Relaxed structures from a DFT study of an adatom of In on free-standing monolayer 1T-PtSe2

They can include metastable forms and reference structures, such as a clean host or a free molecule. Learned potentials proposed many of the starting structures, and made any amorphous part.

A slab (InPt25Se50, charge -1, net moment 2 μB), relaxed in r2SCAN+rVV10:
76
Lattice="18.4222 0 0 -9.2111 15.9541 0 0 0 19" pbc="T T F"
Se 12.859 1.084 7.048
Se 1.837 1.061 7.129
Se 5.542 1.076 7.086
Se 9.201 1.065 7.073
Se 16.573 1.063 7.131
Se 14.747 4.239 7.088
Se 0 4.254 7.125
Se 3.677 4.255 7.114
Se 7.359 4.254 7.084
Se 11.042 4.255 7.065
Se -1.839 7.444 7.113
Se 1.84 7.449 7.126
Se 9.211 7.418 7.067
Se 5.524 7.457 7.112
Se 12.886 7.457 7.091
Se -3.687 10.637 7.121
Se 0.005 10.633 7.117
Se 3.685 10.636 7.125
Se 7.372 10.634 7.125
Se 11.054 10.639 7.133
Se -5.534 13.818 7.13
Se -1.846 13.826 7.102
Se 1.858 13.822 7.098
Se 5.524 13.836 7.126
Se 9.209 13.828 7.108
Pt 3.706 0.013 8.445
Pt 7.367 0.004 8.417
Pt 11.054 0.002 8.405
Pt 14.698 0.022 8.428
Pt 1.845 3.19 8.448
Pt 5.525 3.188 8.425
Pt 9.208 3.192 8.4
Pt 12.892 3.19 8.399
Pt 16.573 3.196 8.441
Pt -3.683 6.378 8.422
Pt -0.003 6.385 8.447
Pt 3.689 6.383 8.439
Pt 7.371 6.386 8.419
Pt 11.049 6.379 8.406
Pt 9.208 9.536 8.438
Pt -1.836 9.568 8.44
Pt 1.842 9.574 8.449
Pt 5.53 9.572 8.448
Pt 12.897 9.564 8.44
Pt -3.678 12.767 8.442
Pt 0.006 12.766 8.428
Pt 3.683 12.767 8.444
Pt -7.368 12.773 8.456
Pt 7.377 12.761 8.451
Pt -9.2 15.948 8.455
Se 7.378 2.13 9.74
Se 11.05 2.131 9.72
Se 14.713 2.14 9.748
Se 9.214 5.312 9.731
Se 12.891 5.314 9.729
Se 0.001 14.897 9.741
Se -0.002 2.134 9.772
Se 3.698 2.148 9.773
Se -1.843 5.316 9.767
Se 1.852 5.317 9.768
Se 5.53 5.314 9.755
Se -3.683 8.507 9.758
Se 0.005 8.509 9.778
Se 3.692 8.503 9.773
Se 7.36 8.488 9.77
Se 11.054 8.485 9.752
Se -5.509 11.69 9.77
Se -1.837 11.703 9.758
Se 1.842 11.707 9.77
Se 5.53 11.704 9.771
Se 9.221 11.734 9.798
Se -7.385 14.879 9.811
Se -3.662 14.896 9.762
Se 3.662 14.902 9.755
Se 7.412 14.869 9.798
In 9.264 13.828 11.952

A slab (InPt25Se50, charge -1), relaxed in HSE06:
76
Lattice="18.4601 0 0 -9.23 15.9869 0 0 0 19" pbc="T T F"
Se 5.602 1.102 6.991
Se 9.231 1.071 7.023
Se 12.864 1.1 6.996
Se 3.684 4.259 7.049
Se 7.389 4.26 7.022
Se 11.072 4.26 7.023
Se 9.231 7.387 6.991
Se 5.537 7.47 7.049
Se 1.841 1.055 7.08
Se 16.619 1.056 7.08
Se 0 4.262 7.059
Se 14.777 4.26 7.051
Se -1.844 7.463 7.053
Se 1.843 7.463 7.052
Se 12.923 7.47 7.05
Se -3.693 10.659 7.06
Se 0 10.656 7.053
Se 3.693 10.659 7.059
Se 7.391 10.668 7.08
Se 11.069 10.668 7.08
Se -1.854 13.85 7.051
Se 1.854 13.85 7.051
Se -5.55 13.857 7.08
Se 5.549 13.857 7.08
Se 9.23 13.856 7.07
Pt 7.381 0.002 8.337
Pt 11.08 0.002 8.338
Pt 5.538 3.193 8.337
Pt 9.23 3.197 8.329
Pt 12.923 3.193 8.338
Pt -3.694 6.394 8.35
Pt 3.694 6.394 8.348
Pt 7.388 6.398 8.337
Pt 11.073 6.397 8.337
Pt 3.721 0.017 8.358
Pt 14.74 0.016 8.36
Pt 1.848 3.197 8.364
Pt 16.612 3.197 8.365
Pt 0 6.395 8.358
Pt -1.847 9.593 8.358
Pt 1.846 9.593 8.358
Pt 5.54 9.591 8.364
Pt 9.23 9.559 8.357
Pt 12.92 9.591 8.365
Pt -7.387 12.792 8.386
Pt -3.692 12.792 8.365
Pt 0 12.791 8.35
Pt 3.692 12.792 8.365
Pt 7.387 12.792 8.386
Pt 9.23 15.984 8.386
Se 7.384 2.132 9.629
Se 11.076 2.132 9.63
Se 5.541 5.328 9.645
Se 9.23 5.329 9.629
Se 12.919 5.327 9.647
Se 0 14.925 9.647
Se 0 2.137 9.672
Se 3.705 2.139 9.655
Se 14.756 2.138 9.657
Se -1.849 5.334 9.659
Se 1.85 5.334 9.658
Se -3.691 8.521 9.659
Se 0 8.527 9.661
Se 3.69 8.521 9.658
Se 7.385 8.512 9.655
Se 11.074 8.511 9.655
Se -5.535 11.722 9.672
Se -1.841 11.725 9.659
Se 1.841 11.725 9.659
Se 5.534 11.721 9.672
Se 9.23 11.813 9.731
Se -7.462 14.877 9.732
Se -3.68 14.931 9.655
Se 3.68 14.929 9.658
Se 7.457 14.879 9.728
In 9.233 13.854 12.009

A slab (InPt25Se50, charge -2, net moment 1 μB), relaxed in r2SCAN+rVV10:
76
Lattice="18.4222 0 0 -9.2111 15.9541 0 0 0 19" pbc="T T F"
Se 16.301 1.227 7.193
Se 12.852 1.072 7.334
Se 11.014 4.279 7.345
Se 14.711 4.291 7.334
Se 9.198 1.081 7.364
Se 0.026 4.225 7.433
Se 7.331 4.244 7.424
Se -1.845 7.447 7.381
Se 1.858 7.433 7.412
Se 5.531 7.444 7.443
Se 9.203 7.487 7.423
Se 12.876 7.451 7.364
Se -3.68 10.633 7.436
Se 0.018 10.627 7.394
Se 3.704 10.632 7.412
Se -1.836 13.827 7.436
Se 1.842 13.831 7.381
Se 5.567 13.822 7.433
Se 5.481 1.057 7.501
Se 3.675 4.222 7.486
Se 7.393 10.662 7.486
Se 11.038 10.681 7.502
Se -5.504 13.815 7.583
Se 1.833 0.95 7.699
Se 9.306 13.894 7.699
Pt 12.868 3.209 8.65
Pt 11.037 0.007 8.692
Pt 14.687 0.033 8.687
Pt 9.2 3.205 8.711
Pt 16.528 3.221 8.687
Pt 0.001 6.374 8.726
Pt 11.036 6.387 8.711
Pt 14.725 6.395 8.692
Pt -1.823 9.56 8.727
Pt 1.854 9.567 8.729
Pt 0.022 12.756 8.727
Pt 3.694 12.769 8.726
Pt 1.84 3.178 8.835
Pt 5.523 3.193 8.807
Pt 3.683 6.378 8.764
Pt 7.363 6.387 8.76
Pt -5.51 9.56 8.752
Pt 5.531 9.578 8.764
Pt 9.209 9.577 8.807
Pt -3.642 12.74 8.822
Pt 7.38 12.774 8.835
Pt -1.821 15.949 8.752
Pt 18.339 0.049 8.928
Pt -7.298 12.743 8.961
Pt -5.472 15.906 8.961
Se 11.052 2.139 9.999
Se 14.682 2.161 9.985
Se -1.862 5.34 10.041
Se 12.886 5.316 9.999
Se 0.012 8.5 10.047
Se 1.857 11.696 10.047
Se 3.657 14.899 10.041
Se 7.397 2.122 10.078
Se -0.095 2.23 10.113
Se 1.837 5.344 10.095
Se 5.51 5.322 10.115
Se 9.209 5.321 10.056
Se -3.66 8.499 10.057
Se 3.68 8.513 10.074
Se 7.359 8.523 10.114
Se 11.073 8.489 10.077
Se -1.777 11.664 10.082
Se 5.503 11.693 10.095
Se 0.022 14.877 10.057
Se 7.234 14.924 10.113
Se 3.697 2.159 10.193
Se -5.439 11.611 10.172
Se 9.191 11.675 10.194
Se -3.563 14.861 10.171
Se -6.747 14.534 10.636
In -8.895 15.774 11.807

A slab (InPt25Se50, charge -2, net moment 3 μB), relaxed in r2SCAN+rVV10:
76
Lattice="18.4222 0 0 -9.2111 15.9541 0 0 0 19" pbc="T T F"
Se 5.548 1.085 7.09
Se 9.211 1.061 7.1
Se 12.866 1.087 7.088
Se 3.717 4.272 7.086
Se 7.376 4.261 7.074
Se 11.044 4.261 7.074
Se 14.708 4.267 7.091
Se -1.837 7.439 7.128
Se 1.835 7.44 7.127
Se 5.521 7.449 7.101
Se 9.21 7.438 7.074
Se 12.899 7.449 7.101
Se -3.688 10.646 7.126
Se -0.001 10.638 7.126
Se 3.687 10.647 7.128
Se 7.373 10.609 7.091
Se 11.048 10.604 7.088
Se -1.851 13.827 7.126
Se 1.851 13.827 7.127
Se 1.82 1.054 7.155
Se 16.6 1.053 7.158
Se -0.002 4.237 7.175
Se -5.543 13.838 7.171
Se 5.543 13.837 7.175
Se 9.21 13.851 7.156
Pt 7.356 0.003 8.437
Pt 11.063 0.003 8.438
Pt 5.539 3.201 8.424
Pt 9.211 3.192 8.412
Pt 12.881 3.2 8.425
Pt -3.681 6.372 8.439
Pt 3.68 6.374 8.438
Pt 7.367 6.384 8.413
Pt 11.053 6.384 8.413
Pt -5.534 9.583 8.438
Pt -1.845 9.572 8.447
Pt 1.844 9.573 8.448
Pt 5.533 9.584 8.439
Pt 9.211 9.559 8.425
Pt -0.001 12.768 8.447
Pt 0 0.002 8.485
Pt 3.705 0.018 8.472
Pt 14.716 0.018 8.474
Pt 1.866 3.202 8.473
Pt 16.554 3.202 8.476
Pt -0.001 6.382 8.465
Pt 7.372 12.738 8.476
Pt 11.05 12.739 8.472
Pt -3.685 12.765 8.463
Pt 3.684 12.766 8.466
Se 9.21 5.32 9.728
Se 3.712 2.145 9.773
Se 7.371 2.132 9.75
Se 11.049 2.132 9.751
Se 14.707 2.144 9.775
Se -1.852 5.339 9.796
Se 1.852 5.338 9.793
Se 5.53 5.321 9.751
Se 12.89 5.32 9.751
Se -3.689 8.508 9.765
Se -0.001 8.519 9.777
Se 3.688 8.508 9.766
Se 7.37 8.507 9.751
Se 11.052 8.507 9.751
Se -5.515 11.684 9.792
Se -1.836 11.697 9.776
Se 1.833 11.697 9.777
Se 5.514 11.685 9.795
Se 9.212 11.669 9.775
Se -3.665 14.89 9.793
Se -0.001 14.897 9.765
Se 3.662 14.892 9.794
Se -0.003 2.093 9.862
Se -7.395 14.91 9.855
Se 7.4 14.905 9.859
In 0.002 0.002 11.926

A slab (InPt25Se50, charge -2, net moment 1 μB), relaxed in r2SCAN+rVV10:
76
Lattice="18.4222 0 0 -9.2111 15.9541 0 0 0 19" pbc="T T F"
Se 5.544 1.091 7.107
Se 9.209 1.065 7.115
Se 12.865 1.088 7.099
Se 3.719 4.263 7.104
Se 7.371 4.258 7.093
Se 11.048 4.26 7.087
Se 14.701 4.264 7.097
Se -1.84 7.438 7.125
Se 1.84 7.438 7.128
Se 5.525 7.446 7.115
Se 9.212 7.441 7.087
Se 12.894 7.446 7.109
Se -3.691 10.645 7.126
Se 0 10.638 7.124
Se 3.691 10.647 7.13
Se 7.373 10.607 7.102
Se 11.042 10.601 7.097
Se -1.852 13.832 7.129
Se 1.852 13.83 7.129
Se 16.609 1.049 7.167
Se 1.816 1.05 7.174
Se 0.001 4.236 7.176
Se -5.543 13.841 7.177
Se 5.546 13.84 7.181
Se 9.212 13.863 7.167
Pt 7.355 0.003 8.448
Pt 11.062 0.003 8.447
Pt 5.541 3.202 8.445
Pt 9.211 3.192 8.43
Pt 12.878 3.2 8.437
Pt 3.679 6.372 8.448
Pt 7.368 6.384 8.43
Pt 11.051 6.383 8.427
Pt 14.741 6.372 8.442
Pt -1.845 9.573 8.444
Pt 1.844 9.573 8.447
Pt 5.533 9.583 8.447
Pt 9.209 9.556 8.438
Pt 12.887 9.583 8.442
Pt -0.001 12.768 8.447
Pt 3.699 0.013 8.488
Pt 14.72 0.019 8.482
Pt 18.419 0 8.51
Pt 1.858 3.2 8.486
Pt 16.562 3.201 8.478
Pt -0.001 6.384 8.464
Pt 7.374 12.742 8.483
Pt 11.052 12.746 8.478
Pt -3.685 12.765 8.465
Pt 3.686 12.767 8.468
Se 9.21 5.32 9.745
Se 3.708 2.144 9.789
Se 7.368 2.127 9.769
Se 11.053 2.129 9.766
Se 14.711 2.147 9.781
Se -1.85 5.337 9.792
Se 1.847 5.338 9.797
Se 5.525 5.321 9.769
Se 12.892 5.322 9.761
Se -3.688 8.509 9.764
Se -0.002 8.519 9.775
Se 3.685 8.51 9.769
Se 7.369 8.511 9.766
Se 11.054 8.508 9.762
Se -5.517 11.686 9.792
Se -1.836 11.696 9.775
Se 1.835 11.698 9.776
Se 5.514 11.686 9.8
Se 9.214 11.67 9.782
Se -3.667 14.887 9.799
Se -0.001 14.894 9.769
Se 3.663 14.891 9.798
Se -0.007 2.097 9.886
Se -7.396 14.906 9.884
Se 7.39 14.901 9.878
In 0.035 0.023 11.913

A slab (InPt25Se50, charge +1), relaxed in HSE06:
76
Lattice="18.4601 0 0 -9.23 15.9869 0 0 0 19" pbc="T T F"
Se 9.231 1.054 7.031
Se 7.38 4.256 7.021
Se 11.082 4.256 7.019
Se 5.532 7.461 7.035
Se 9.232 7.463 7.022
Se 12.932 7.461 7.032
Se 5.524 1.049 7.056
Se 12.942 1.047 7.053
Se 1.844 1.061 7.071
Se 16.621 1.06 7.071
Se 0.003 4.254 7.074
Se 3.676 4.253 7.056
Se 14.79 4.252 7.054
Se -1.837 7.457 7.056
Se 1.842 7.457 7.058
Se -3.686 10.659 7.055
Se 0.003 10.653 7.06
Se 3.69 10.659 7.057
Se 7.382 10.674 7.056
Se 11.081 10.673 7.054
Se -1.847 13.845 7.055
Se 1.851 13.844 7.054
Se -5.54 13.854 7.071
Se 5.546 13.851 7.073
Se 9.231 13.853 7.071
Pt 5.545 3.196 8.34
Pt 9.232 3.194 8.323
Pt 12.919 3.195 8.336
Pt -3.692 6.392 8.346
Pt 3.696 6.392 8.349
Pt 7.387 6.39 8.325
Pt 11.077 6.39 8.323
Pt -5.535 9.585 8.346
Pt 5.539 9.586 8.349
Pt 9.232 9.582 8.339
Pt -1.842 15.983 8.346
Pt 1.847 15.983 8.345
Pt 3.704 0.005 8.378
Pt 14.761 0.004 8.377
Pt 1.859 3.198 8.379
Pt 16.604 3.197 8.378
Pt 0.002 6.393 8.368
Pt -1.844 9.588 8.36
Pt 1.848 9.588 8.361
Pt -3.688 12.785 8.366
Pt 0.002 12.785 8.359
Pt 3.692 12.785 8.367
Pt 7.389 12.773 8.38
Pt 11.076 12.772 8.377
Pt -9.228 15.983 8.375
Se 7.394 2.136 9.638
Se 11.072 2.137 9.634
Se 5.552 5.326 9.639
Se 9.233 5.325 9.624
Se 12.912 5.324 9.636
Se 7.391 8.511 9.639
Se 11.073 8.511 9.636
Se 0.003 14.926 9.649
Se 0.002 2.135 9.689
Se 3.715 2.139 9.672
Se 14.748 2.139 9.668
Se -1.854 5.333 9.668
Se 1.858 5.333 9.669
Se -3.698 8.518 9.65
Se 0.002 8.524 9.665
Se 3.702 8.518 9.653
Se -5.533 11.706 9.667
Se -1.843 11.719 9.664
Se 1.846 11.72 9.665
Se 5.536 11.707 9.67
Se 9.233 11.695 9.671
Se -7.374 14.911 9.687
Se -3.678 14.922 9.666
Se 3.682 14.923 9.666
Se 7.378 14.912 9.691
In -9.22 15.981 11.981

A slab (InPt25Se50, net moment 1 μB), relaxed in HSE06:
76
Lattice="18.4601 0 0 -9.23 15.9869 0 0 0 19" pbc="T T F"
Se 5.572 1.095 7.048
Se 12.881 1.099 7.043
Se 1.833 1.062 7.112
Se 9.229 1.072 7.058
Se 16.629 1.061 7.113
Se 0.001 4.256 7.116
Se 3.674 4.261 7.096
Se 7.382 4.271 7.056
Se 11.076 4.271 7.055
Se 14.786 4.26 7.095
Se -1.838 7.46 7.095
Se 1.839 7.46 7.097
Se 5.532 7.47 7.08
Se 9.23 7.464 7.059
Se 12.928 7.469 7.078
Se -3.689 10.661 7.094
Se 0.001 10.657 7.094
Se 3.691 10.661 7.096
Se 7.383 10.679 7.106
Se 11.078 10.679 7.105
Se -5.547 13.859 7.12
Se -1.852 13.854 7.088
Se 1.854 13.854 7.088
Se 5.549 13.859 7.123
Se 9.23 13.856 7.12
Pt 0.001 0.001 8.421
Pt 3.719 0.014 8.4
Pt 7.381 0.007 8.374
Pt 11.078 0.007 8.373
Pt 14.741 0.015 8.399
Pt 1.857 3.197 8.418
Pt 5.547 3.208 8.373
Pt 9.23 3.205 8.357
Pt 12.912 3.208 8.371
Pt 16.603 3.197 8.417
Pt -3.693 6.398 8.388
Pt 0 6.395 8.407
Pt 3.693 6.398 8.39
Pt 7.386 6.402 8.369
Pt 11.074 6.402 8.368
Pt -5.536 9.594 8.393
Pt -1.844 9.594 8.397
Pt 1.845 9.594 8.398
Pt 5.537 9.594 8.394
Pt 9.231 9.588 8.39
Pt -3.689 12.791 8.403
Pt 0.001 12.794 8.388
Pt 3.69 12.792 8.404
Pt 7.39 12.78 8.429
Pt 11.072 12.78 8.427
Se 0 2.138 9.731
Se 3.725 2.139 9.695
Se 7.391 2.141 9.664
Se 11.069 2.142 9.663
Se 14.734 2.14 9.693
Se -1.856 5.337 9.707
Se 1.855 5.337 9.708
Se 5.548 5.335 9.683
Se 9.23 5.334 9.663
Se 12.912 5.335 9.681
Se -3.695 8.526 9.692
Se 0 8.53 9.703
Se 3.696 8.526 9.693
Se 7.387 8.522 9.689
Se 11.074 8.523 9.688
Se -5.531 11.716 9.711
Se -1.839 11.727 9.697
Se 1.84 11.728 9.698
Se 5.532 11.717 9.712
Se 9.232 11.71 9.728
Se -3.67 14.927 9.699
Se 0 14.931 9.68
Se 3.669 14.929 9.698
Se -7.408 14.9 9.752
Se 7.417 14.897 9.758
In 9.232 15.752 11.957

A slab (InPt25Se50, charge -1, net moment 2 μB), relaxed in HSE06:
76
Lattice="18.4601 0 0 -9.23 15.9869 0 0 0 19" pbc="T T F"
Se 12.805 1.131 7.027
Se 3.809 4.336 7.03
Se 5.525 1.068 7.106
Se 9.216 1.071 7.081
Se 14.798 4.248 7.145
Se 7.395 4.277 7.078
Se 11.072 4.283 7.078
Se -1.838 7.447 7.139
Se 1.841 7.447 7.132
Se 5.55 7.477 7.105
Se 9.241 7.467 7.097
Se 12.936 7.461 7.125
Se 0.003 10.645 7.122
Se -3.685 10.653 7.131
Se 3.703 10.652 7.132
Se 7.395 10.666 7.138
Se -1.853 13.847 7.115
Se 1.856 13.844 7.11
Se 16.63 1.046 7.193
Se 1.818 1.056 7.175
Se -0.015 4.224 7.192
Se 11.087 10.671 7.155
Se 5.575 13.842 7.177
Se 9.239 13.847 7.18
Se -5.543 13.851 7.157
Pt 3.709 0.011 8.448
Pt 7.378 0.001 8.402
Pt 11.061 0.003 8.389
Pt 14.734 0.01 8.429
Pt 1.874 3.203 8.437
Pt 5.559 3.21 8.389
Pt 9.234 3.201 8.384
Pt 12.902 3.201 8.4
Pt -3.686 6.385 8.437
Pt 3.709 6.399 8.409
Pt 7.393 6.399 8.397
Pt 11.079 6.399 8.41
Pt -5.526 9.586 8.438
Pt -1.838 9.584 8.433
Pt 1.851 9.585 8.427
Pt 5.547 9.596 8.435
Pt 9.243 9.583 8.435
Pt -3.684 12.785 8.438
Pt 0.003 12.786 8.412
Pt 3.694 12.787 8.435
Pt 16.588 3.175 8.497
Pt 0.005 6.38 8.451
Pt -7.376 12.777 8.477
Pt 7.402 12.757 8.49
Pt 9.23 15.97 8.493
Se 7.397 2.13 9.698
Se 11.066 2.126 9.692
Se 14.697 2.122 9.737
Se 3.735 2.16 9.71
Se 1.884 5.333 9.72
Se 5.556 5.33 9.697
Se 9.235 5.324 9.695
Se 12.913 5.324 9.725
Se -3.684 8.518 9.736
Se 0.009 8.527 9.738
Se 3.697 8.526 9.732
Se 7.395 8.516 9.723
Se 11.088 8.518 9.74
Se -1.832 11.721 9.728
Se 1.839 11.722 9.724
Se -3.671 14.917 9.74
Se -0.005 14.92 9.706
Se 3.655 14.936 9.706
Se -1.85 5.331 9.762
Se -5.515 11.708 9.756
Se 5.524 11.717 9.763
Se 9.248 11.692 9.779
Se -7.353 14.911 9.785
Se -0.109 2.055 9.883
Se 7.452 14.855 9.856
In 9.123 15.915 11.973

A slab (InPt25Se50, charge +1), relaxed in rev-vdW-DF2:
76
Lattice="18.5935 0 0 -9.2967 16.1024 0 0 0 19" pbc="T T F"
Se 9.297 1.066 7.032
Se 7.433 4.291 7.021
Se 11.161 4.291 7.021
Se 5.571 7.518 7.032
Se 9.297 7.52 7.021
Se 13.022 7.518 7.032
Se 1.854 1.07 7.075
Se 5.564 1.062 7.054
Se 13.03 1.062 7.054
Se 16.74 1.07 7.075
Se 0 4.289 7.071
Se 3.702 4.287 7.054
Se 14.892 4.287 7.054
Se -1.852 7.515 7.054
Se 1.853 7.515 7.054
Se -3.715 10.74 7.054
Se 0 10.735 7.059
Se 3.715 10.74 7.054
Se 7.435 10.753 7.053
Se 11.159 10.754 7.054
Se -1.862 13.949 7.055
Se 1.863 13.949 7.055
Se -5.582 13.957 7.072
Se 5.582 13.958 7.072
Se 9.297 13.962 7.076
Pt 9.297 3.221 8.347
Pt 7.438 6.44 8.347
Pt 11.155 6.441 8.347
Pt 0 0 8.407
Pt 3.73 0.008 8.4
Pt 7.44 0.001 8.369
Pt 11.154 0.001 8.369
Pt 14.864 0.009 8.4
Pt 1.873 3.225 8.4
Pt 5.583 3.223 8.362
Pt 13.011 3.223 8.362
Pt 16.722 3.225 8.4
Pt -3.721 6.442 8.368
Pt 0 6.442 8.389
Pt 3.721 6.442 8.369
Pt -5.578 9.659 8.369
Pt -1.859 9.661 8.381
Pt 1.859 9.661 8.381
Pt 5.578 9.659 8.369
Pt 9.297 9.656 8.362
Pt -3.717 12.881 8.389
Pt 0 12.882 8.381
Pt 3.717 12.881 8.389
Pt 7.44 12.868 8.4
Pt 11.154 12.868 8.4
Se 0 2.167 9.734
Se 3.74 2.159 9.718
Se 7.445 2.156 9.684
Se 11.15 2.156 9.684
Se 14.854 2.159 9.718
Se -1.869 5.377 9.713
Se 1.87 5.376 9.713
Se 5.59 5.369 9.684
Se 9.297 5.367 9.671
Se 13.004 5.369 9.683
Se -3.726 8.583 9.695
Se 0 8.589 9.709
Se 3.726 8.583 9.695
Se 7.442 8.577 9.684
Se 11.152 8.577 9.683
Se -5.574 11.795 9.714
Se -1.858 11.807 9.709
Se 1.858 11.807 9.71
Se 5.575 11.795 9.714
Se 9.297 11.784 9.718
Se -7.419 15.019 9.735
Se -3.705 15.033 9.714
Se 0 15.037 9.696
Se 3.706 15.033 9.714
Se 7.42 15.018 9.735
In 0.002 -0.001 11.979

A slab (InPt25Se50, net moment 1 μB), relaxed in rev-vdW-DF2:
76
Lattice="18.5935 0 0 -9.2967 16.1024 0 0 0 19" pbc="T T F"
Se 1.839 1.061 7.113
Se 5.601 1.097 7.057
Se 9.297 1.077 7.065
Se 12.992 1.097 7.056
Se 16.755 1.061 7.112
Se 0.001 4.281 7.115
Se 3.707 4.291 7.093
Se 7.436 4.292 7.059
Se 11.158 4.292 7.059
Se 14.887 4.291 7.092
Se -1.853 7.508 7.094
Se 1.853 7.508 7.095
Se 5.575 7.518 7.083
Se 9.297 7.515 7.066
Se 13.019 7.518 7.082
Se -3.718 10.733 7.092
Se 0 10.73 7.09
Se 3.718 10.733 7.092
Se 7.443 10.748 7.106
Se 11.152 10.748 7.106
Se -5.584 13.954 7.111
Se -1.864 13.952 7.084
Se 1.865 13.952 7.084
Se 5.585 13.954 7.111
Se 9.297 13.961 7.125
Pt 3.74 0.007 8.419
Pt 7.433 0.002 8.397
Pt 11.162 0.002 8.397
Pt 14.855 0.007 8.418
Pt 1.873 3.217 8.438
Pt 5.587 3.228 8.4
Pt 9.297 3.225 8.388
Pt 13.007 3.228 8.4
Pt 16.721 3.217 8.437
Pt -3.719 6.44 8.413
Pt 0 6.436 8.429
Pt 3.72 6.44 8.413
Pt 7.439 6.443 8.397
Pt 11.156 6.443 8.397
Pt 9.297 9.649 8.418
Pt -5.578 9.66 8.416
Pt -1.858 9.659 8.417
Pt 1.859 9.659 8.418
Pt 5.579 9.66 8.416
Pt -3.715 12.879 8.422
Pt 0 12.882 8.408
Pt 3.716 12.879 8.422
Pt 7.439 12.873 8.447
Pt 11.155 12.873 8.447
Pt 0 -0.001 8.457
Se 3.748 2.149 9.742
Se 14.846 2.149 9.742
Se 7.444 2.151 9.716
Se 11.15 2.151 9.716
Se 5.585 5.366 9.733
Se 9.297 5.369 9.716
Se 13.009 5.366 9.732
Se -3.722 8.585 9.737
Se 0 8.587 9.746
Se 3.723 8.585 9.738
Se 7.438 8.584 9.741
Se 11.156 8.584 9.741
Se -1.853 11.808 9.74
Se 1.854 11.809 9.74
Se -3.703 15.031 9.741
Se 0 15.035 9.722
Se 3.704 15.031 9.741
Se 0 2.163 9.783
Se -1.868 5.372 9.754
Se 1.869 5.372 9.754
Se -5.572 11.799 9.755
Se 5.572 11.799 9.755
Se 9.297 11.798 9.771
Se -7.438 15.01 9.799
Se 7.439 15.009 9.799
In 9.299 15.917 11.944

A slab (InPt25Se50, charge -1, net moment 2 μB), relaxed in r2SCAN+rVV10:
76
Lattice="18.4222 0 0 -9.2111 15.9541 0 0 0 19" pbc="T T F"
Se 5.542 1.084 7.121
Se 9.21 1.064 7.128
Se 12.874 1.083 7.122
Se 14.727 4.248 7.138
Se 3.712 4.257 7.121
Se 7.366 4.252 7.115
Se 11.052 4.254 7.112
Se -1.843 7.437 7.137
Se 1.838 7.435 7.137
Se 5.527 7.442 7.128
Se 9.211 7.442 7.111
Se 12.894 7.443 7.131
Se -3.69 10.638 7.137
Se -0.002 10.634 7.134
Se 3.688 10.639 7.138
Se 7.376 10.61 7.123
Se 11.044 10.627 7.136
Se -1.852 13.826 7.137
Se 1.848 13.826 7.138
Se 1.811 1.043 7.179
Se 16.607 1.044 7.178
Se -0.002 4.235 7.173
Se -5.543 13.834 7.172
Se 5.54 13.833 7.178
Se 9.209 13.858 7.178
Pt 9.212 3.19 8.448
Pt 7.369 6.381 8.447
Pt 11.051 6.379 8.449
Pt 3.695 0.007 8.486
Pt 7.36 0 8.457
Pt 11.058 0 8.458
Pt 14.721 0.009 8.488
Pt 1.853 3.193 8.486
Pt 5.539 3.197 8.458
Pt 12.88 3.196 8.46
Pt 16.568 3.188 8.492
Pt -0.002 6.379 8.471
Pt 3.681 6.372 8.456
Pt 14.737 6.375 8.46
Pt -1.845 9.57 8.458
Pt 1.842 9.569 8.456
Pt 5.53 9.575 8.458
Pt 9.209 9.555 8.459
Pt 12.89 9.573 8.459
Pt 7.37 12.743 8.489
Pt -3.686 12.761 8.471
Pt -0.002 12.763 8.456
Pt 3.682 12.761 8.473
Pt 11.047 12.752 8.491
Pt 9.209 15.952 8.529
Se 3.705 2.138 9.794
Se 7.37 2.125 9.781
Se 11.05 2.124 9.783
Se 14.714 2.133 9.802
Se -1.85 5.328 9.799
Se 1.848 5.329 9.797
Se 5.526 5.318 9.781
Se 9.21 5.316 9.767
Se 12.891 5.318 9.785
Se -3.688 8.506 9.778
Se -0.001 8.511 9.785
Se 3.684 8.505 9.777
Se 7.366 8.506 9.782
Se 11.053 8.504 9.784
Se -5.522 11.686 9.798
Se -1.84 11.696 9.784
Se 1.835 11.694 9.784
Se 5.514 11.684 9.802
Se 9.207 11.674 9.802
Se -3.671 14.887 9.798
Se -0.003 14.89 9.778
Se 3.665 14.886 9.801
Se -0.016 2.124 9.883
Se -7.377 14.877 9.881
Se 7.37 14.888 9.884
In 9.194 15.945 11.889
